Relaxed structures from a DFT study of a vacancy of B next to interstitial H in BN (P63/mmc); at the measured lattice

They can include metastable forms, forms that only their symmetry keeps from distorting, and reference structures, such as a clean host or a free molecule. Many lattices were held, and may come from another functional. Learned potentials proposed many of the starting structures, and made any amorphous part.

A supercell with the defect (47 B, 1 H and 48 N atoms, charge -2), relaxed in r2SCAN:
96
Lattice="7.512 0 6.661 -7.512 0 6.661 0 -8.6741 -6.661" pbc="T T T"
N 1.247 -7.932 -4.953
B 0.003 -7.205 -4.951
N -1.251 -7.924 -4.95
B -3.753 -7.955 -1.672
B 1.242 -7.955 -1.678
B 3.75 -7.961 -1.691
N 2.498 -7.236 -1.676
B 2.49 -5.785 -1.658
B -1.256 -7.957 -1.647
N -2.504 -7.238 -1.628
N -0.006 -7.237 -1.636
N 1.247 -5.067 -1.578
B 1.236 -3.613 -1.588
B -2.487 -5.782 -1.493
B -0.025 -5.781 -1.508
N 0.016 -2.892 -1.467
N -1.254 -5.083 -1.357
B -1.254 -3.607 -0.933
N -1.246 -3.357 0.69
B -0.031 -2.832 1.243
B -2.471 -2.844 1.251
N -3.722 -3.592 1.444
N 1.226 -3.59 1.429
B 1.237 -5.048 1.542
N -5.016 -5.765 1.638
N 0.064 -5.815 1.615
N 2.513 -5.764 1.632
H -0.915 -5.416 1.588
B -3.7 -5.071 1.589
N 3.747 -3.596 1.645
B 2.479 -2.881 1.579
N -2.498 -1.417 1.62
N 0 -1.415 1.625
N 2.495 -1.436 1.638
B -1.25 -0.695 1.645
N -3.77 -7.954 1.681
N 1.275 -7.958 1.683
N -1.246 -7.943 1.708
N 3.764 -7.931 1.706
B -5.004 -7.208 1.68
B -2.516 -7.171 1.706
B 0.017 -7.225 1.676
B 2.51 -7.211 1.678
B 5.011 -7.205 1.709
N -2.529 -5.788 1.711
N 5.011 -5.76 1.697
B 3.756 -5.042 1.658
B 6.264 -5.038 1.699
B 1.247 -0.704 1.676
B -2.51 -5.793 4.938
B -3.763 -3.624 4.935
B -1.256 -3.627 4.928
B 1.251 -3.623 4.943
N -5.008 -2.898 4.949
N -2.506 -2.901 4.924
N -0.004 -2.901 4.926
B -2.506 -1.455 4.939
B -0.005 -1.455 4.94
N -3.755 -0.73 4.948
B -1.257 -7.969 5.002
B 1.251 -7.961 4.972
N -2.508 -7.239 4.982
N -0.003 -7.238 4.981
N 2.504 -7.236 4.987
B -0.003 -5.792 4.952
B 2.512 -5.785 5.014
N -3.761 -5.068 4.962
N -1.254 -5.07 4.951
N 1.251 -5.068 4.964
N 2.498 -2.898 4.957
B -5.01 -1.454 4.952
B 2.499 -1.455 4.957
N -1.255 -0.733 4.959
N 1.245 -0.73 4.951
N 3.749 -0.73 4.972
N 3.755 -5.068 5.092
B 3.765 -3.614 5.086
B 5 -1.474 5.077
N 6.257 -0.734 5.073
N 4.986 -2.892 5.204
B 2.544 -2.889 8.242
B 1.264 -5.046 8.32
N -1.249 -3.596 8.342
N 1.268 -3.598 8.307
B -2.506 -2.874 8.341
B 0.014 -2.877 8.339
N -2.504 -1.434 8.341
N 0.008 -1.435 8.338
N 2.52 -1.438 8.294
B -3.762 -0.709 8.332
B 1.269 -0.72 8.331
B 3.768 -0.708 8.332
N -0.001 -5.761 8.358
B -1.247 -0.698 8.355
N 1.253 -0.73 11.631
B 0 -1.473 11.735

A supercell with the defect (47 B, 1 H and 48 N atoms, charge -2), relaxed in HSE06:
96
Lattice="7.512 0 6.661 -7.512 0 6.661 0 -8.6741 -6.661" pbc="T T T"
N -1.252 -7.928 -4.959
N 1.245 -7.936 -4.957
B 0.002 -7.209 -4.957
B -3.751 -7.95 -1.67
B 1.243 -7.95 -1.675
B 3.751 -7.956 -1.689
N 2.499 -7.231 -1.674
B 2.491 -5.781 -1.654
B -1.255 -7.952 -1.646
N -2.503 -7.233 -1.628
N -0.005 -7.233 -1.634
N 1.248 -5.063 -1.573
B 1.238 -3.608 -1.578
B -2.486 -5.777 -1.491
B -0.024 -5.777 -1.506
N 0.018 -2.887 -1.454
N -1.253 -5.078 -1.355
B -1.253 -3.602 -0.922
N -1.247 -3.36 0.689
B -2.475 -2.846 1.244
B -0.029 -2.834 1.236
N -3.724 -3.597 1.442
N 1.226 -3.594 1.428
B 1.239 -5.053 1.54
N -5.019 -5.77 1.637
N 0.067 -5.823 1.611
N 2.514 -5.769 1.631
H -0.905 -5.423 1.579
B -3.705 -5.077 1.582
N 3.746 -3.601 1.646
B 2.477 -2.886 1.578
N -2.5 -1.419 1.607
N -0.001 -1.417 1.612
N 2.493 -1.441 1.638
B -1.251 -0.698 1.632
N -3.773 -7.96 1.679
N 1.274 -7.963 1.68
N -1.248 -7.949 1.701
N 3.763 -7.935 1.7
B -5.006 -7.213 1.678
B -2.519 -7.178 1.697
B 0.017 -7.232 1.671
B 2.509 -7.216 1.674
B 5.01 -7.209 1.702
N -2.535 -5.797 1.693
N 5.009 -5.765 1.694
B 3.755 -5.046 1.656
B 6.262 -5.043 1.697
B 1.247 -0.707 1.669
B -2.508 -5.789 4.938
N -1.253 -5.065 4.949
B -3.761 -3.619 4.941
B -1.255 -3.622 4.93
B 1.252 -3.618 4.947
N -2.504 -2.897 4.927
N -0.003 -2.897 4.929
B -2.505 -1.451 4.942
B -0.004 -1.45 4.943
B -1.256 -7.965 5.002
B 1.253 -7.956 4.975
N -2.507 -7.235 4.981
N -0.001 -7.234 4.981
N 2.505 -7.231 4.988
B -0.001 -5.788 4.951
B 2.513 -5.781 5.016
N -3.76 -5.064 4.964
N 1.252 -5.064 4.965
N -5.006 -2.893 4.959
N 2.498 -2.894 4.965
B 2.5 -1.45 4.964
B -5.009 -1.45 4.96
N -3.753 -0.726 4.952
N -1.254 -0.729 4.96
N 1.246 -0.725 4.955
N 3.749 -0.725 4.979
N 3.756 -5.063 5.096
B 3.765 -3.609 5.095
B 5 -1.469 5.086
N 6.258 -0.73 5.077
N 4.987 -2.887 5.216
B 2.542 -2.894 8.24
B 1.261 -5.05 8.319
N -1.25 -3.601 8.342
N 1.266 -3.602 8.308
B -2.508 -2.879 8.341
B 0.012 -2.882 8.339
N -2.506 -1.439 8.342
N 0.007 -1.44 8.338
N 2.519 -1.443 8.292
B -3.764 -0.715 8.333
B 1.268 -0.726 8.33
B 3.766 -0.711 8.325
N -0.003 -5.765 8.355
B -1.249 -0.703 8.353
N 1.255 -0.725 11.637
B 0.002 -1.468 11.743

A supercell with the defect (47 B, 1 H and 48 N atoms, charge -2), relaxed in PBEsol:
96
Lattice="7.512 0 6.661 -7.512 0 6.661 0 -8.6741 -6.661" pbc="T T T"
N -1.249 -7.918 -4.939
N 1.251 -7.925 -4.943
B 0.006 -7.199 -4.941
B -3.753 -7.961 -1.672
B 1.242 -7.962 -1.678
B 3.75 -7.968 -1.695
N 2.498 -7.243 -1.678
B 2.49 -5.793 -1.655
B -1.256 -7.964 -1.644
N -2.504 -7.243 -1.622
N -0.006 -7.243 -1.63
N 1.247 -5.075 -1.565
B 1.236 -3.621 -1.577
B -2.488 -5.789 -1.478
B -0.024 -5.788 -1.494
N 0.013 -2.901 -1.454
N -1.254 -5.088 -1.339
B -1.254 -3.614 -0.916
N -1.245 -3.351 0.684
B -2.471 -2.833 1.243
B -0.026 -2.824 1.235
N -3.721 -3.584 1.426
N 1.229 -3.581 1.411
B 1.232 -5.041 1.53
N -5.008 -5.757 1.634
N 0.052 -5.802 1.606
N 2.51 -5.756 1.627
H -0.972 -5.422 1.578
B -3.697 -5.06 1.568
N 3.749 -3.59 1.64
B 2.481 -2.875 1.57
N -2.495 -1.412 1.626
N 0.002 -1.411 1.63
N 2.498 -1.429 1.638
N -3.764 -7.944 1.683
N -1.245 -7.936 1.707
N 1.275 -7.949 1.687
N 3.765 -7.925 1.714
B -4.999 -7.2 1.682
B -2.51 -7.166 1.697
B 0.019 -7.213 1.675
B 2.51 -7.203 1.68
B 5.013 -7.199 1.717
N -2.515 -5.775 1.68
N 5.011 -5.754 1.699
B 3.755 -5.035 1.654
B 6.265 -5.033 1.702
B -1.248 -0.689 1.653
B 1.25 -0.698 1.682
B -2.51 -5.8 4.932
B -0.003 -5.799 4.945
N -1.255 -5.076 4.941
B -3.763 -3.63 4.932
B -1.256 -3.633 4.922
B 1.252 -3.63 4.941
N -2.506 -2.908 4.917
N -0.004 -2.908 4.92
B -2.507 -1.462 4.933
B -0.005 -1.461 4.935
N -3.756 -0.736 4.943
N 1.246 -0.737 4.946
B -1.257 -7.976 5
B 1.25 -7.968 4.969
N -2.508 -7.246 4.976
N -0.003 -7.245 4.976
N 2.503 -7.243 4.987
B 2.511 -5.793 5.018
N -3.761 -5.075 4.956
N 1.25 -5.075 4.961
N -5.009 -2.905 4.951
N 2.499 -2.906 4.959
B -5.011 -1.461 4.95
B 2.499 -1.462 4.955
N -1.255 -0.74 4.954
N 3.75 -0.738 4.972
N 3.754 -5.075 5.106
B 3.764 -3.622 5.098
B 5 -1.481 5.086
N 6.256 -0.741 5.082
N 4.989 -2.901 5.218
B 2.544 -2.881 8.234
B 1.267 -5.038 8.319
N -1.247 -3.59 8.343
N 1.269 -3.591 8.304
B -2.505 -2.868 8.339
B 0.015 -2.871 8.339
N -2.502 -1.427 8.343
N 0.009 -1.428 8.34
N 2.521 -1.431 8.293
B -3.759 -0.703 8.335
B 1.27 -0.712 8.334
B 3.769 -0.701 8.338
N 0.003 -5.754 8.364
B -1.245 -0.692 8.357
N 1.251 -0.738 11.631
B -0.001 -1.48 11.743

A supercell with the defect (47 B, 1 H and 48 N atoms, charge -2), relaxed in RPBE:
96
Lattice="7.512 0 6.661 -7.512 0 6.661 0 -8.6741 -6.661" pbc="T T T"
N -1.251 -7.92 -4.933
N 1.248 -7.927 -4.944
B 0.004 -7.2 -4.939
B -3.752 -7.962 -1.677
B 1.243 -7.962 -1.683
B 3.751 -7.967 -1.697
N 2.499 -7.242 -1.68
B 2.491 -5.792 -1.663
B -1.255 -7.964 -1.649
N -2.503 -7.244 -1.63
N -0.005 -7.244 -1.637
N 1.247 -5.074 -1.583
B 1.235 -3.621 -1.599
B -2.487 -5.789 -1.495
B -0.024 -5.788 -1.508
N 0.013 -2.901 -1.477
N -1.254 -5.088 -1.352
B -1.254 -3.612 -0.932
N -1.247 -3.358 0.684
B -0.032 -2.828 1.245
B -2.47 -2.839 1.254
N -3.721 -3.586 1.443
N 1.225 -3.583 1.428
N -5.011 -5.758 1.64
N 2.51 -5.757 1.637
H -0.943 -5.408 1.639
B -3.698 -5.062 1.602
B 1.232 -5.04 1.555
N 3.747 -3.59 1.649
B 2.479 -2.875 1.578
N -2.497 -1.417 1.641
N -0.002 -1.415 1.645
N 2.496 -1.429 1.637
N -3.766 -7.943 1.683
N -1.248 -7.934 1.73
N 1.272 -7.948 1.69
N 3.764 -7.927 1.716
B -5.002 -7.201 1.683
B -2.513 -7.159 1.73
B 0.015 -7.212 1.7
B 2.509 -7.204 1.685
B 5.011 -7.2 1.721
N 0.053 -5.799 1.655
N 5.01 -5.755 1.708
B 3.754 -5.036 1.663
B 6.263 -5.033 1.71
B -1.25 -0.692 1.665
B 1.247 -0.7 1.685
N -2.517 -5.769 1.754
B -2.509 -5.799 4.928
B -0.002 -5.799 4.94
N -1.253 -5.076 4.935
N 1.252 -5.075 4.949
B -3.762 -3.63 4.917
B -1.255 -3.633 4.907
B 1.253 -3.629 4.921
N -5.009 -2.905 4.928
N -2.505 -2.908 4.902
N -0.003 -2.908 4.902
N 2.501 -2.905 4.932
B -5.01 -1.461 4.937
B -2.506 -1.462 4.925
B -0.004 -1.461 4.925
B 2.501 -1.461 4.94
N -3.755 -0.736 4.937
N 1.247 -0.736 4.939
B -1.256 -7.975 4.999
B 1.251 -7.967 4.966
N -2.507 -7.245 4.981
N -0.002 -7.244 4.979
N 2.504 -7.243 4.982
B 2.512 -5.792 5.005
N -3.761 -5.075 4.951
N -1.254 -0.74 4.952
N 3.751 -0.737 4.959
N 3.756 -5.075 5.085
B 3.767 -3.621 5.072
B 5.001 -1.48 5.068
N 6.257 -0.74 5.069
N 4.991 -2.901 5.193
B 2.543 -2.883 8.24
B 1.265 -5.039 8.323
N 1.267 -3.591 8.31
B -2.507 -2.867 8.346
B 0.013 -2.871 8.344
N -2.504 -1.427 8.344
N 0.007 -1.428 8.339
N 2.519 -1.431 8.291
B -3.761 -0.701 8.333
B 1.268 -0.712 8.332
B 3.768 -0.704 8.342
N 0 -5.755 8.368
N -1.249 -3.59 8.352
B -1.248 -0.69 8.363
N 1.252 -0.737 11.618
B 0 -1.48 11.726
